Relaxed structures from a DFT study of these cases:
- the reaction Ti(tfac)* + Htfac(g) → Ti(tfac)2* + H* (on O) (tfac = trifluoroacetylacetonate) at a top Ti atom (originally bonded to 5 O) on bare rutile TiO2(110)
- a top Ti atom (originally bonded to 5 O) carrying 1 tfac (the surface has 1 H on its O atoms; tfac = trifluoroacetylacetonate) on bare rutile TiO2(110)
- a top Ti atom (originally bonded to 5 O) carrying 2 tfac (the surface has 2 H on its O atoms; tfac = trifluoroacetylacetonate) on bare rutile TiO2(110)

They can include metastable forms and reference structures, such as a clean host or a free molecule. Learned potentials proposed many of the starting structures, and made any amorphous part.

A slab (C10F6H22O82Ti36), relaxed in r2SCAN+rVV10 with the first 54 atoms held:
156
Lattice="10.9719 0 0 3.3121 10.4601 0 0 0 30" pbc="T T F"
H 0.693 0.504 6
H 3.074 2.247 6
H 5.455 3.991 6
H 7.835 5.734 6
H 10.216 7.477 6
H 12.597 9.221 6
H 6.201 1.511 6.433
O 2.484 1.582 6.391
O 4.865 3.325 6.391
H 8.581 3.255 6.433
H 10.962 4.998 6.433
O 7.245 5.068 6.391
H 2.371 6.741 6.433
O 9.626 6.812 6.391
H 4.751 8.485 6.433
O 12.007 8.555 6.391
H 7.132 10.228 6.433
O 3.415 10.299 6.391
O 6.676 0.872 7.001
O 9.057 2.615 7.001
O 11.438 4.358 7.001
O 2.846 6.102 7.001
O 5.227 7.845 7.001
O 7.608 9.588 7.001
Ti 0 0 8.27
Ti 5.486 0 8.27
O 9.032 0.152 8.27
O 4.321 1.591 8.27
Ti 2.381 1.743 8.27
Ti 7.867 1.743 8.27
O 11.413 1.895 8.27
O 6.701 3.335 8.27
Ti 4.761 3.487 8.27
Ti 10.247 3.487 8.27
O 2.821 3.639 8.27
O 9.082 5.078 8.27
Ti 1.656 5.23 8.27
Ti 7.142 5.23 8.27
O 5.202 5.382 8.27
O 11.463 6.821 8.27
Ti 4.037 6.973 8.27
Ti 9.523 6.973 8.27
O 7.583 7.125 8.27
O 2.871 8.565 8.27
Ti 6.417 8.717 8.27
Ti 11.903 8.717 8.27
O 9.963 8.869 8.27
O 5.252 10.308 8.27
O 6.676 0.872 9.538
O 9.057 2.615 9.538
O 11.438 4.358 9.538
O 2.846 6.102 9.538
O 5.227 7.845 9.538
O 7.608 9.588 9.538
O 2.401 1.734 10.296
O 4.781 3.474 10.298
O 7.146 5.206 10.293
O 9.543 6.962 10.288
O 11.941 8.72 10.293
O 3.333 10.453 10.297
Ti 8.326 6.07 11.436
Ti 10.753 7.866 11.436
O 11.004 2.457 11.546
O 2.418 4.206 11.524
Ti 5.889 4.304 11.474
O 9.508 4.518 11.542
O 4.806 5.938 11.537
O 11.886 6.26 11.537
O 7.19 7.67 11.524
O 3.297 7.993 11.549
O 9.567 9.412 11.529
Ti 13.192 9.629 11.474
O 5.685 9.725 11.536
O 8.642 0.709 11.552
Ti 1.271 0.924 11.608
Ti 6.694 0.869 11.642
O 4.759 1.012 11.558
Ti 3.525 2.548 11.609
Ti 9.065 2.599 11.643
O 7.121 2.761 11.564
Ti 11.444 4.347 11.613
Ti 2.85 6.074 11.575
Ti 5.244 7.852 11.575
Ti 7.624 9.581 11.614
O 2.395 1.739 12.799
O 7.181 5.224 12.823
O 9.537 6.969 12.821
O 11.894 8.713 12.823
O 4.754 3.496 12.875
O 3.349 10.441 12.874
O 6.699 0.844 13.526
O 9.07 2.617 13.527
O 11.46 4.361 13.517
O 2.848 6.063 13.501
O 5.263 7.857 13.5
O 7.622 9.56 13.516
Ti 7.106 5.227 14.611
Ti 4.053 6.963 14.645
Ti 9.541 6.963 14.599
Ti 11.973 8.702 14.611
Ti 0.072 0.068 14.758
Ti 4.725 3.401 14.757
O 5.249 5.432 14.787
O 2.859 8.493 14.783
O 9.099 0.11 14.922
O 4.294 1.6 14.915
O 11.475 1.866 14.919
O 6.669 3.356 14.918
Ti 10.186 3.488 14.94
O 9.068 5.117 14.932
Ti 12.533 5.142 14.919
O 11.467 6.834 14.94
O 7.614 7.092 14.945
Ti 6.547 8.782 14.92
O 10.013 8.808 14.938
Ti 8.894 10.438 14.94
Ti 7.884 1.733 14.978
O 2.772 3.529 15.036
O 5.337 10.396 15.032
Ti 2.401 1.732 15.619
O 11.39 4.387 16.046
O 7.689 9.54 16.046
O 6.704 0.852 16.07
O 9.062 2.615 16.07
O 2.926 6.05 16.085
O 5.18 7.877 16.085
H 3.463 5.445 16.623
H 4.643 8.482 16.622
O 4.657 3.835 16.808
O 3.454 10.088 16.807
F 7.099 5.041 17.231
F 11.987 8.88 17.233
O 3.511 1.333 17.272
O 1.289 2.131 17.273
C 5.383 3.47 17.787
C 13.701 10.453 17.788
C 4.416 1.231 18.13
C 11.357 2.232 18.131
C 6.35 4.561 18.263
C 12.736 9.361 18.265
C 10.442 1.187 18.455
C 5.331 2.276 18.454
H 10.325 4.032 18.499
H 8.758 9.889 18.494
H 12.08 4.164 18.692
H 7.005 9.759 18.691
F 5.665 5.603 18.753
F 13.423 8.319 18.753
C 11.22 3.525 18.872
C 7.865 10.397 18.869
H 6.037 2.09 19.25
F 7.212 4.153 19.201
F 11.876 9.768 19.204
H 9.737 1.372 19.252
H 4.698 0.117 19.936
H 11.079 3.343 19.938

A slab (C10F6H22O82Ti36), relaxed in r2SCAN+rVV10 with the first 54 atoms held:
156
Lattice="10.9719 0 0 3.3121 10.4601 0 0 0 30" pbc="T T F"
H 0.693 0.504 6
H 3.074 2.247 6
H 5.455 3.991 6
H 7.835 5.734 6
H 10.216 7.477 6
H 12.597 9.221 6
H 6.201 1.511 6.433
O 2.484 1.582 6.391
O 4.865 3.325 6.391
H 8.581 3.255 6.433
H 10.962 4.998 6.433
O 7.245 5.068 6.391
H 2.371 6.741 6.433
O 9.626 6.812 6.391
H 4.751 8.485 6.433
O 12.007 8.555 6.391
H 7.132 10.228 6.433
O 3.415 10.299 6.391
O 6.676 0.872 7.001
O 9.057 2.615 7.001
O 11.438 4.358 7.001
O 2.846 6.102 7.001
O 5.227 7.845 7.001
O 7.608 9.588 7.001
Ti 0 0 8.27
Ti 5.486 0 8.27
O 9.032 0.152 8.27
O 4.321 1.591 8.27
Ti 2.381 1.743 8.27
Ti 7.867 1.743 8.27
O 11.413 1.895 8.27
O 6.701 3.335 8.27
Ti 4.761 3.487 8.27
Ti 10.247 3.487 8.27
O 2.821 3.639 8.27
O 9.082 5.078 8.27
Ti 1.656 5.23 8.27
Ti 7.142 5.23 8.27
O 5.202 5.382 8.27
O 11.463 6.821 8.27
Ti 4.037 6.973 8.27
Ti 9.523 6.973 8.27
O 7.583 7.125 8.27
O 2.871 8.565 8.27
Ti 6.417 8.717 8.27
Ti 11.903 8.717 8.27
O 9.963 8.869 8.27
O 5.252 10.308 8.27
O 6.676 0.872 9.538
O 9.057 2.615 9.538
O 11.438 4.358 9.538
O 2.846 6.102 9.538
O 5.227 7.845 9.538
O 7.608 9.588 9.538
O 2.407 1.733 10.302
O 4.775 3.469 10.3
O 7.146 5.202 10.289
O 9.547 6.964 10.287
O 11.94 8.717 10.293
O 3.336 10.453 10.294
Ti 8.328 6.071 11.421
Ti 10.759 7.865 11.441
O 8.643 0.708 11.549
O 11.005 2.458 11.541
O 2.419 4.206 11.529
Ti 5.883 4.294 11.475
O 9.508 4.519 11.542
O 4.804 5.934 11.529
O 11.887 6.26 11.541
O 7.19 7.669 11.517
O 3.3 7.992 11.55
O 9.569 9.411 11.53
Ti 13.195 9.629 11.473
O 5.684 9.72 11.546
Ti 1.274 0.924 11.6
Ti 6.693 0.867 11.643
O 4.758 1.009 11.564
Ti 3.529 2.55 11.63
Ti 9.066 2.598 11.636
O 7.122 2.76 11.562
Ti 11.444 4.346 11.607
Ti 2.855 6.073 11.578
Ti 5.245 7.847 11.573
Ti 7.626 9.579 11.617
O 2.388 1.742 12.806
O 7.166 5.235 12.807
O 9.533 6.967 12.823
O 11.899 8.711 12.823
O 4.765 3.493 12.887
O 3.344 10.439 12.865
O 6.703 0.846 13.524
O 9.074 2.621 13.52
O 11.461 4.359 13.514
O 2.862 6.066 13.509
O 5.268 7.824 13.506
O 7.631 9.55 13.516
Ti 7.105 5.235 14.582
Ti 9.538 6.974 14.6
Ti 11.974 8.697 14.613
Ti 0.074 0.051 14.75
Ti 4.064 6.956 14.664
Ti 4.747 3.375 14.794
O 2.865 8.495 14.795
O 9.096 0.107 14.911
O 4.286 1.581 14.902
O 11.468 1.866 14.903
O 6.699 3.37 14.912
Ti 10.182 3.494 14.936
O 9.052 5.116 14.943
Ti 12.532 5.141 14.911
O 5.247 5.414 14.869
O 11.467 6.834 14.93
Ti 6.55 8.787 14.918
O 10.018 8.811 14.938
Ti 7.898 1.721 14.962
O 2.786 3.538 15.047
O 7.612 7.089 14.952
O 5.333 10.386 14.981
Ti 8.89 10.45 14.951
Ti 2.363 1.735 15.587
O 11.378 4.408 16.038
O 7.696 9.531 16.047
O 6.706 0.875 16.064
O 9.069 2.61 16.067
O 2.906 6.059 16.1
O 5.187 7.885 16.093
H 4.679 8.501 16.646
H 3.412 5.46 16.667
O 4.726 3.551 16.843
O 3.488 10.161 16.787
O 3.319 1.138 17.231
O 1.277 2.265 17.248
F 12.032 8.939 17.265
H 7.444 3.675 17.569
C 10.448 0.039 17.797
C 5.423 3.159 17.832
H 6.409 5.039 18.036
C 4.137 1.082 18.176
C 11.387 2.297 18.151
C 6.61 3.982 18.216
C 12.827 9.383 18.28
C 10.506 1.222 18.481
C 5.123 1.988 18.543
H 10.383 4.103 18.562
F 13.547 8.328 18.688
F 6.306 9.511 18.687
H 12.13 4.194 18.798
C 11.257 3.563 18.941
F 8.452 9.543 19.004
C 7.332 10.276 19.053
H 9.837 1.368 19.316
H 6.911 3.823 19.25
F 12.016 9.745 19.274
H 5.735 1.734 19.397
H 11.091 3.353 19.998
F 3.828 0.163 20.345

A slab (C10F6H22O82Ti36), relaxed in r2SCAN+rVV10 with the first 54 atoms held:
156
Lattice="10.9719 0 0 3.3121 10.4601 0 0 0 30" pbc="T T F"
H 0.693 0.504 6
H 3.074 2.247 6
H 5.455 3.991 6
H 7.835 5.734 6
H 10.216 7.477 6
H 12.597 9.221 6
H 6.201 1.511 6.433
O 2.484 1.582 6.391
O 4.865 3.325 6.391
H 8.581 3.255 6.433
H 10.962 4.998 6.433
O 7.245 5.068 6.391
H 2.371 6.741 6.433
O 9.626 6.812 6.391
H 4.751 8.485 6.433
O 12.007 8.555 6.391
H 7.132 10.228 6.433
O 3.415 10.299 6.391
O 6.676 0.872 7.001
O 9.057 2.615 7.001
O 11.438 4.358 7.001
O 2.846 6.102 7.001
O 5.227 7.845 7.001
O 7.608 9.588 7.001
Ti 0 0 8.27
Ti 5.486 0 8.27
O 9.032 0.152 8.27
O 4.321 1.591 8.27
Ti 2.381 1.743 8.27
Ti 7.867 1.743 8.27
O 11.413 1.895 8.27
O 6.701 3.335 8.27
Ti 4.761 3.487 8.27
Ti 10.247 3.487 8.27
O 2.821 3.639 8.27
O 9.082 5.078 8.27
Ti 1.656 5.23 8.27
Ti 7.142 5.23 8.27
O 5.202 5.382 8.27
O 11.463 6.821 8.27
Ti 4.037 6.973 8.27
Ti 9.523 6.973 8.27
O 7.583 7.125 8.27
O 2.871 8.565 8.27
Ti 6.417 8.717 8.27
Ti 11.903 8.717 8.27
O 9.963 8.869 8.27
O 5.252 10.308 8.27
O 6.676 0.872 9.538
O 9.057 2.615 9.538
O 11.438 4.358 9.538
O 2.846 6.102 9.538
O 5.227 7.845 9.538
O 7.608 9.588 9.538
O 0.009 0.015 10.304
O 2.38 1.735 10.292
O 4.758 3.488 10.288
O 7.145 5.218 10.295
O 9.533 6.969 10.29
O 11.939 8.732 10.292
Ti 5.903 4.307 11.434
Ti 10.761 7.862 11.416
O 4.742 1.013 11.53
O 7.102 2.768 11.516
O 9.502 4.533 11.542
Ti 8.32 6.1 11.455
O 11.879 6.272 11.533
O 7.191 7.67 11.525
O 3.309 8.007 11.534
O 9.571 9.426 11.537
O 5.685 9.733 11.53
Ti 13.174 9.673 11.49
O 8.624 0.711 11.583
Ti 1.268 0.877 11.632
Ti 6.669 0.899 11.607
O 10.992 2.467 11.591
Ti 3.469 2.579 11.568
O 2.42 4.22 11.563
O 4.805 5.944 11.56
Ti 5.221 7.837 11.576
Ti 7.637 9.596 11.581
Ti 9.074 2.626 11.666
Ti 11.434 4.358 11.66
Ti 2.843 6.117 11.652
O 2.381 1.756 12.798
O 4.786 3.446 12.842
O 7.156 5.218 12.834
O 9.536 6.972 12.826
O 11.91 8.689 12.813
O 3.361 10.41 12.881
O 6.633 0.915 13.527
O 8.97 2.698 13.515
O 11.445 4.419 13.541
O 2.849 6.163 13.526
O 5.274 7.875 13.518
O 7.624 9.569 13.501
H 1.186 2.11 14.145
Ti 7.109 5.214 14.617
Ti 9.554 6.968 14.607
Ti 11.949 8.707 14.586
O 11.345 1.932 14.662
Ti 4.675 3.44 14.653
Ti 6.475 8.676 14.698
Ti 0.016 0.003 14.83
O 9.045 0.119 14.828
Ti 5.666 0.036 14.926
O 5.231 5.371 14.928
O 7.609 7.12 14.944
O 2.866 8.594 14.894
O 9.996 8.841 14.946
Ti 7.908 1.821 14.962
O 6.695 3.403 15.027
Ti 10.239 3.559 14.984
O 2.975 3.839 14.955
O 9.044 5.15 14.989
Ti 1.671 5.169 14.996
Ti 3.964 6.89 14.959
O 11.428 6.878 14.962
O 5.287 10.273 15.129
O 4.355 1.599 15.178
O 6.781 0.837 16.071
O 9.128 2.582 16.066
O 11.441 4.35 16.095
O 2.815 6.21 16.091
O 5.273 7.808 16.112
O 7.587 9.675 16.061
Ti 3.164 0.697 16.343
O 10.856 0.188 16.798
H 5.038 8.374 16.862
O 1.939 2.024 17.042
H 8.343 0.294 17.765
C 10.405 0.718 17.849
O 4.392 1.36 17.849
O 5.724 9.988 17.916
C 1.225 2.397 18.02
F 2.72 4.241 18.177
C 9.182 0.11 18.447
C 11.022 1.831 18.461
H 12.629 9.489 18.516
C 1.823 3.54 18.854
C 4.686 0.956 19.005
H 6.602 1.852 18.997
C 6.208 9.774 19.068
F 5.221 7.628 19.16
H 10.55 2.262 19.332
F 11.86 4.372 19.327
H 8.949 0.518 19.428
C 5.786 1.688 19.702
C 7.308 10.367 19.651
F 2.457 3.001 19.93
C 5.389 8.756 19.866
H 5.41 2.671 19.997
F 4.163 9.256 20.119
H 6.138 1.164 20.589
H 7.599 10.074 20.647
F 5.944 8.43 21.039

A slab (C10F6H22O82Ti36), relaxed in r2SCAN+rVV10 with the first 54 atoms held:
156
Lattice="10.9719 0 0 3.3121 10.4601 0 0 0 30" pbc="T T F"
H 0.693 0.504 6
H 3.074 2.247 6
H 5.455 3.991 6
H 7.835 5.734 6
H 10.216 7.477 6
H 12.597 9.221 6
H 6.201 1.511 6.433
O 2.484 1.582 6.391
O 4.865 3.325 6.391
H 8.581 3.255 6.433
H 10.962 4.998 6.433
O 7.245 5.068 6.391
H 2.371 6.741 6.433
O 9.626 6.812 6.391
H 4.751 8.485 6.433
O 12.007 8.555 6.391
H 7.132 10.228 6.433
O 3.415 10.299 6.391
O 6.676 0.872 7.001
O 9.057 2.615 7.001
O 11.438 4.358 7.001
O 2.846 6.102 7.001
O 5.227 7.845 7.001
O 7.608 9.588 7.001
Ti 0 0 8.27
Ti 5.486 0 8.27
O 9.032 0.152 8.27
O 4.321 1.591 8.27
Ti 2.381 1.743 8.27
Ti 7.867 1.743 8.27
O 11.413 1.895 8.27
O 6.701 3.335 8.27
Ti 4.761 3.487 8.27
Ti 10.247 3.487 8.27
O 2.821 3.639 8.27
O 9.082 5.078 8.27
Ti 1.656 5.23 8.27
Ti 7.142 5.23 8.27
O 5.202 5.382 8.27
O 11.463 6.821 8.27
Ti 4.037 6.973 8.27
Ti 9.523 6.973 8.27
O 7.583 7.125 8.27
O 2.871 8.565 8.27
Ti 6.417 8.717 8.27
Ti 11.903 8.717 8.27
O 9.963 8.869 8.27
O 5.252 10.308 8.27
O 6.676 0.872 9.538
O 9.057 2.615 9.538
O 11.438 4.358 9.538
O 2.846 6.102 9.538
O 5.227 7.845 9.538
O 7.608 9.588 9.538
O 0.007 0.01 10.297
O 2.408 1.746 10.3
O 4.755 3.481 10.302
O 7.137 5.208 10.288
O 9.539 6.972 10.285
O 11.937 8.728 10.297
Ti 8.316 6.065 11.423
Ti 10.754 7.856 11.424
O 7.11 2.759 11.523
Ti 5.885 4.272 11.474
O 9.501 4.529 11.529
O 11.877 6.271 11.529
O 7.185 7.67 11.509
O 3.306 8.009 11.529
O 9.57 9.42 11.525
Ti 13.187 9.644 11.488
O 5.687 9.732 11.525
O 8.633 0.707 11.57
Ti 1.297 0.892 11.557
Ti 6.679 0.884 11.583
O 4.745 1.008 11.559
O 10.998 2.464 11.573
O 2.418 4.219 11.575
Ti 11.434 4.353 11.649
O 4.8 5.947 11.56
Ti 2.842 6.109 11.626
Ti 5.239 7.818 11.579
Ti 7.63 9.585 11.578
Ti 3.508 2.589 11.671
Ti 9.08 2.603 11.66
O 2.354 1.749 12.805
O 7.169 5.239 12.813
O 9.528 6.976 12.828
O 11.905 8.697 12.83
O 4.801 3.466 12.877
O 3.366 10.403 12.88
O 6.681 0.867 13.509
O 9.001 2.681 13.508
O 11.418 4.418 13.531
O 2.83 6.174 13.513
O 5.268 7.88 13.518
O 7.627 9.519 13.498
H 1.164 2.103 14.136
Ti 7.119 5.2 14.59
Ti 9.54 6.966 14.602
Ti 11.946 8.718 14.606
O 11.342 1.919 14.684
Ti 6.472 8.656 14.716
Ti 4.625 3.512 14.813
Ti 3.338 10.45 14.766
Ti 5.677 0.005 14.872
O 9.066 0.123 14.851
Ti 7.893 1.811 14.947
O 6.751 3.412 14.925
O 2.907 3.811 14.853
O 5.238 5.409 14.884
Ti 3.934 6.879 14.921
O 2.86 8.577 14.895
O 4.317 1.54 14.965
Ti 10.219 3.54 14.976
O 9.047 5.149 14.982
Ti 12.586 5.192 14.974
O 11.423 6.877 14.965
O 7.609 7.123 14.978
O 9.996 8.835 14.966
O 5.289 10.265 15.113
O 6.71 0.885 16.038
O 9.108 2.583 16.067
O 11.43 4.347 16.083
O 2.822 6.154 16.079
O 5.238 7.803 16.144
O 7.551 9.711 16.05
Ti 3.209 0.794 16.18
H 4.801 8.415 16.748
O 10.935 0.033 16.839
O 4.746 3.347 16.84
O 1.908 1.92 17.021
H 6.128 5.442 17.332
H 7.468 4.247 17.37
F 11.948 9.615 17.676
C 10.486 0.653 17.835
C 5.568 3.426 17.798
C 6.534 4.57 17.85
O 4.005 0.87 18.029
C 1.252 2.371 18.017
H 2.245 4.245 18.018
C 11.032 1.775 18.445
C 9.24 0.024 18.495
C 1.836 3.536 18.737
C 4.882 1.286 18.839
C 5.614 2.458 18.822
F 8.344 0.948 18.863
H 6.78 4.837 18.877
H 10.515 2.203 19.292
H 2.669 3.172 19.349
H 12.082 4.023 19.383
F 8.951 9.615 19.503
H 6.321 2.611 19.622
F 12.916 9.808 19.602
C 5.12 0.293 19.986
F 7.268 10.45 20.586
F 5.952 0.755 20.929
